Relaxed structures: Fm-3m MgO(100) on P4/nmm CaHI(001)

9 cells of MgO(100) on 5 of CaHI(001), with [01-1] along [120]; the film is strained by +1.1% and +1.1% in the plane and −0.3% along its normal. The learned potential PET-MAD placed the film on the substrate, for up to three pairs of terminations. DFT then relaxed up to 6 Å on each side of the interface, with the rest of the substrate held and the rest of the film rigid, and the same atoms of each slab alone.

The interface (30 Ca, 30 H, 30 I, 81 Mg and 81 O atoms), relaxed in r2SCAN+rVV10:
252
Lattice="4.0116 8.0232 0 -8.0232 4.0116 0 0 0 57.6" pbc="T T F"
I -6.014 4.011 7.248
I -2.003 4.011 7.248
I -6.014 8.022 7.248
I -2.003 8.022 7.248
I 2.009 8.022 7.248
Ca -4.01 2.004 8.841
Ca 0.002 2.004 8.841
Ca -4.01 6.016 8.841
Ca 0.002 6.016 8.841
Ca -4.01 10.027 8.841
H -2.008 2.005 10.054
H -8.021 4.011 10.054
H -4.01 4.011 10.054
H 0.002 4.011 10.054
H -6.019 6.017 10.054
H -2.008 6.017 10.054
H 2.004 6.017 10.054
H -4.01 8.023 10.054
H 0.002 8.023 10.054
H -2.008 10.028 10.054
Ca -6.017 4.012 11.265
Ca -2.006 4.012 11.265
Ca 2.006 4.012 11.265
Ca -2.006 8.023 11.265
Ca 2.006 8.023 11.265
I -4.012 2.006 12.837
I 0 2.006 12.837
I -4.012 6.017 12.837
I 0 6.017 12.837
I -4.012 10.029 12.837
I -6.017 4.012 16.022
I -2.006 4.012 16.022
I 2.006 4.012 16.022
I -2.006 8.023 16.022
I 2.006 8.023 16.022
Ca -4.012 2.006 17.594
Ca 0 2.006 17.594
Ca -4.012 6.017 17.594
Ca 0 6.017 17.594
Ca -4.012 10.029 17.594
H 0 0 18.809
H -2.006 2.006 18.809
H -4.012 4.012 18.809
H 0 4.012 18.809
H -6.017 6.017 18.809
H -2.006 6.017 18.809
H 2.006 6.017 18.809
H -4.012 8.023 18.809
H 0 8.023 18.809
H -2.006 10.029 18.809
Ca -6.017 4.012 20.023
Ca -2.006 4.012 20.023
Ca 2.006 4.012 20.023
Ca -2.006 8.023 20.023
Ca 2.006 8.023 20.023
I -4.012 2.006 21.595
I 0 2.006 21.595
I -4.012 6.017 21.595
I 0 6.017 21.595
I -4.012 10.029 21.595
I -6.017 4.012 24.78
I -2.006 4.012 24.78
I 2.006 4.012 24.78
I -2.006 8.023 24.78
I 2.006 8.023 24.78
Ca -4.011 2.006 26.334
Ca 0 2.007 26.348
Ca -4.013 6.016 26.347
Ca 0.001 6.018 26.35
Ca -4.011 10.027 26.35
H 0 0 27.546
H -2.011 2.005 27.54
H -4.011 4.005 27.541
H 0.001 4.014 27.543
H -6.02 6.017 27.542
H -2.007 6.017 27.546
H 2.009 6.017 27.543
H -4.011 8.019 27.542
H 0 8.03 27.54
H -1.998 10.029 27.541
Ca -6.014 4.011 28.746
Ca -2.007 4.008 28.746
Ca -2.004 8.026 28.747
Ca 2.003 8.025 28.747
Ca -6.017 8.022 28.752
I -4.009 2.006 30.328
I -0.011 2.012 30.311
I -4.021 6.005 30.311
I 0.006 6.03 30.308
I -3.998 10.02 30.307
O -5.912 8.006 33.641
Mg -1.232 0.651 33.713
Mg -3.907 1.988 33.689
O -1.899 2.657 33.657
Mg -6.581 3.325 33.715
Mg 0.104 3.323 33.705
O -4.576 3.996 33.658
Mg -2.57 4.662 33.715
O -7.245 5.325 33.672
O -0.568 5.326 33.675
Mg -5.241 5.998 33.703
Mg 1.44 6 33.706
O -3.232 6.672 33.672
Mg -1.232 7.336 33.713
O 0.775 8.002 33.655
Mg -3.906 8.676 33.705
O -1.904 9.341 33.656
O -4.579 10.685 33.675
O -1.234 0.653 35.78
O -3.907 1.987 35.771
Mg -1.902 2.656 35.773
O -6.579 3.323 35.78
O 0.107 3.324 35.776
Mg -4.575 3.993 35.773
O -2.571 4.661 35.78
Mg -7.248 5.331 35.775
Mg -0.564 5.329 35.776
O -5.243 6.002 35.775
O 1.441 5.997 35.776
Mg -3.238 6.669 35.775
O -1.23 7.338 35.779
Mg -5.912 8.005 35.772
Mg 0.773 8.006 35.773
O -3.909 8.674 35.776
Mg -1.9 9.342 35.773
Mg -4.577 10.68 35.776
Mg -1.233 0.651 37.867
Mg -3.907 1.988 37.865
O -1.901 2.656 37.862
Mg -6.58 3.324 37.867
Mg 0.105 3.324 37.866
O -4.575 3.993 37.862
Mg -2.57 4.662 37.867
O -7.249 5.33 37.863
O -0.564 5.33 37.863
Mg -5.243 6 37.866
Mg 1.442 5.999 37.866
O -3.238 6.668 37.863
Mg -1.232 7.337 37.867
O -5.912 8.005 37.862
O 0.774 8.005 37.862
Mg -3.907 8.674 37.866
O -1.901 9.342 37.862
O -4.576 10.68 37.863
O -1.232 0.65 39.953
O -3.907 1.988 39.953
Mg -1.901 2.656 39.953
O -6.581 3.325 39.953
O 0.105 3.325 39.953
Mg -4.575 3.994 39.953
O -2.569 4.662 39.953
Mg -7.25 5.331 39.953
Mg -0.564 5.331 39.953
O -5.244 5.999 39.953
O 1.442 5.999 39.953
Mg -3.238 6.668 39.953
O -1.232 7.336 39.953
Mg -5.912 8.005 39.953
Mg 0.774 8.005 39.953
O -3.907 8.674 39.953
Mg -1.901 9.342 39.953
Mg -4.575 10.679 39.953
Mg -1.232 0.65 42.038
Mg -3.907 1.988 42.038
O -1.901 2.656 42.038
Mg -6.581 3.325 42.038
Mg 0.105 3.325 42.038
O -4.575 3.994 42.038
Mg -2.569 4.662 42.038
O -7.25 5.331 42.038
O -0.564 5.331 42.038
Mg -5.244 5.999 42.038
Mg 1.442 5.999 42.038
O -3.238 6.668 42.038
Mg -1.232 7.336 42.038
O -5.912 8.005 42.038
O 0.774 8.005 42.038
Mg -3.907 8.674 42.038
O -1.901 9.342 42.038
O -4.575 10.679 42.038
O -1.232 0.65 44.124
O -3.907 1.988 44.124
Mg -1.901 2.656 44.124
O -6.581 3.325 44.124
O 0.105 3.325 44.124
Mg -4.575 3.994 44.124
O -2.569 4.662 44.124
Mg -7.25 5.331 44.124
Mg -0.564 5.331 44.124
O -5.244 5.999 44.124
O 1.442 5.999 44.124
Mg -3.238 6.668 44.124
O -1.232 7.336 44.124
Mg -5.912 8.005 44.124
Mg 0.774 8.005 44.124
O -3.907 8.674 44.124
Mg -1.901 9.342 44.124
Mg -4.575 10.679 44.124
Mg -1.234 0.651 46.212
Mg -3.908 1.988 46.212
O -1.902 2.656 46.195
Mg -6.582 3.325 46.212
Mg 0.104 3.325 46.212
O -4.577 3.993 46.195
Mg -2.571 4.662 46.212
O -7.251 5.33 46.195
O -0.565 5.33 46.195
Mg -5.245 5.999 46.212
Mg 1.441 5.999 46.212
O -3.239 6.668 46.195
Mg -1.234 7.337 46.212
O -5.914 8.005 46.195
O 0.772 8.005 46.195
Mg -3.908 8.674 46.212
O -1.902 9.342 46.195
O -4.577 10.679 46.195
O -1.234 0.651 48.278
O -3.908 1.988 48.278
Mg -1.901 2.657 48.296
O -6.583 3.325 48.278
O 0.103 3.325 48.278
Mg -4.576 3.994 48.296
O -2.571 4.662 48.278
Mg -7.25 5.332 48.296
Mg -0.564 5.332 48.296
O -5.246 6 48.278
O 1.44 6 48.278
Mg -3.238 6.669 48.296
O -1.234 7.337 48.278
Mg -5.913 8.006 48.296
Mg 0.773 8.006 48.296
O -3.908 8.674 48.278
Mg -1.901 9.343 48.296
Mg -4.576 10.68 48.296
Mg -1.232 0.651 50.373
Mg -3.907 1.989 50.373
O -1.901 2.657 50.392
Mg -6.581 3.326 50.373
Mg 0.105 3.326 50.373
O -4.575 3.994 50.392
Mg -2.57 4.663 50.373
O -7.25 5.332 50.392
O -0.564 5.332 50.392
Mg -5.244 6 50.373
Mg 1.442 6 50.373
O -3.238 6.669 50.392
Mg -1.232 7.337 50.373
O -5.913 8.006 50.392
O 0.773 8.006 50.392
Mg -3.907 8.675 50.373
O -1.901 9.343 50.392
O -4.575 10.68 50.392

The strained slab of Fm-3m MgO(100) alone (81 Mg and 81 O atoms), relaxed in r2SCAN+rVV10:
162
Lattice="4.0116 8.0232 0 -8.0232 4.0116 0 0 0 30.24" pbc="T T F"
O -1.899 2.655 6.745
O -4.574 3.993 6.745
O -7.248 5.33 6.745
O -0.562 5.33 6.745
O -3.237 6.667 6.745
O -5.911 8.004 6.745
O 0.775 8.004 6.745
O -1.899 9.341 6.745
O -4.574 10.679 6.745
Mg -1.231 0.65 6.787
Mg -3.905 1.987 6.787
Mg -6.58 3.324 6.787
Mg 0.106 3.324 6.787
Mg -2.568 4.661 6.787
Mg -5.242 5.998 6.787
Mg 1.443 5.998 6.787
Mg -1.231 7.336 6.787
Mg -3.905 8.673 6.787
O -1.231 0.65 8.861
O -3.905 1.987 8.861
Mg -1.899 2.655 8.854
O -6.58 3.324 8.861
O 0.106 3.324 8.861
Mg -4.574 3.993 8.854
O -2.568 4.661 8.861
Mg -7.248 5.33 8.854
Mg -0.562 5.33 8.854
O -5.242 5.998 8.861
O 1.444 5.998 8.861
Mg -3.237 6.667 8.854
O -1.231 7.336 8.861
Mg -5.911 8.004 8.854
Mg 0.775 8.004 8.854
O -3.905 8.673 8.861
Mg -1.899 9.341 8.854
Mg -4.574 10.679 8.854
Mg -1.231 0.65 10.947
Mg -3.905 1.987 10.947
O -1.899 2.655 10.946
Mg -6.58 3.324 10.947
Mg 0.106 3.324 10.947
O -4.574 3.993 10.946
Mg -2.568 4.661 10.947
O -7.248 5.33 10.946
O -0.562 5.33 10.946
Mg -5.242 5.998 10.947
Mg 1.444 5.998 10.947
O -3.237 6.667 10.946
Mg -1.231 7.336 10.947
O -5.911 8.004 10.946
O 0.775 8.004 10.946
Mg -3.905 8.673 10.947
O -1.899 9.341 10.946
O -4.574 10.678 10.946
O -1.231 0.649 13.035
O -3.905 1.987 13.035
Mg -1.899 2.655 13.035
O -6.58 3.324 13.035
O 0.106 3.324 13.035
Mg -4.574 3.993 13.035
O -2.568 4.661 13.035
Mg -7.248 5.33 13.035
Mg -0.562 5.33 13.035
O -5.242 5.998 13.035
O 1.444 5.998 13.035
Mg -3.237 6.667 13.035
O -1.231 7.335 13.035
Mg -5.911 8.004 13.035
Mg 0.775 8.004 13.035
O -3.905 8.673 13.035
Mg -1.899 9.341 13.035
Mg -4.574 10.678 13.035
Mg -1.231 0.649 15.12
Mg -3.905 1.987 15.12
O -1.899 2.655 15.12
Mg -6.58 3.324 15.12
Mg 0.106 3.324 15.12
O -4.574 3.993 15.12
Mg -2.568 4.661 15.12
O -7.248 5.33 15.12
O -0.562 5.33 15.12
Mg -5.242 5.998 15.12
Mg 1.444 5.998 15.12
O -3.237 6.667 15.12
Mg -1.231 7.335 15.12
O -5.911 8.004 15.12
O 0.775 8.004 15.12
Mg -3.905 8.673 15.12
O -1.899 9.341 15.12
O -4.574 10.678 15.12
O -1.231 0.649 17.206
O -3.905 1.987 17.206
Mg -1.899 2.655 17.206
O -6.58 3.324 17.206
O 0.106 3.324 17.206
Mg -4.574 3.993 17.206
O -2.568 4.661 17.206
Mg -7.248 5.33 17.206
Mg -0.562 5.33 17.206
O -5.242 5.998 17.206
O 1.444 5.998 17.206
Mg -3.237 6.667 17.206
O -1.231 7.335 17.206
Mg -5.911 8.004 17.206
Mg 0.775 8.004 17.206
O -3.905 8.673 17.206
Mg -1.899 9.341 17.206
Mg -4.574 10.678 17.206
Mg -1.232 0.65 19.294
Mg -3.907 1.987 19.294
O -1.901 2.655 19.277
Mg -6.581 3.324 19.294
Mg 0.105 3.324 19.294
O -4.575 3.992 19.277
Mg -2.569 4.661 19.294
O -7.25 5.33 19.277
O -0.564 5.33 19.277
Mg -5.244 5.998 19.294
Mg 1.442 5.998 19.294
O -3.238 6.667 19.277
Mg -1.232 7.336 19.294
O -5.912 8.004 19.277
O 0.774 8.004 19.277
Mg -3.906 8.673 19.294
O -1.901 9.341 19.277
O -4.575 10.678 19.277
O -1.233 0.65 21.359
O -3.907 1.987 21.359
Mg -1.9 2.656 21.378
O -6.581 3.324 21.359
O 0.105 3.324 21.359
Mg -4.574 3.993 21.378
O -2.57 4.661 21.359
Mg -7.249 5.331 21.378
Mg -0.563 5.331 21.378
O -5.244 5.999 21.359
O 1.442 5.999 21.359
Mg -3.237 6.668 21.378
O -1.233 7.336 21.359
Mg -5.911 8.005 21.378
Mg 0.775 8.005 21.378
O -3.907 8.673 21.359
Mg -1.9 9.342 21.378
Mg -4.574 10.679 21.378
Mg -1.231 0.65 23.455
Mg -3.905 1.988 23.455
O -1.9 2.656 23.473
Mg -6.58 3.325 23.455
Mg 0.106 3.325 23.455
O -4.574 3.993 23.473
Mg -2.568 4.662 23.455
O -7.248 5.331 23.473
O -0.563 5.331 23.473
Mg -5.242 5.999 23.455
Mg 1.443 5.999 23.455
O -3.237 6.668 23.473
Mg -1.231 7.336 23.455
O -5.911 8.005 23.473
O 0.775 8.005 23.473
Mg -3.905 8.674 23.455
O -1.9 9.342 23.473
O -4.574 10.679 23.473
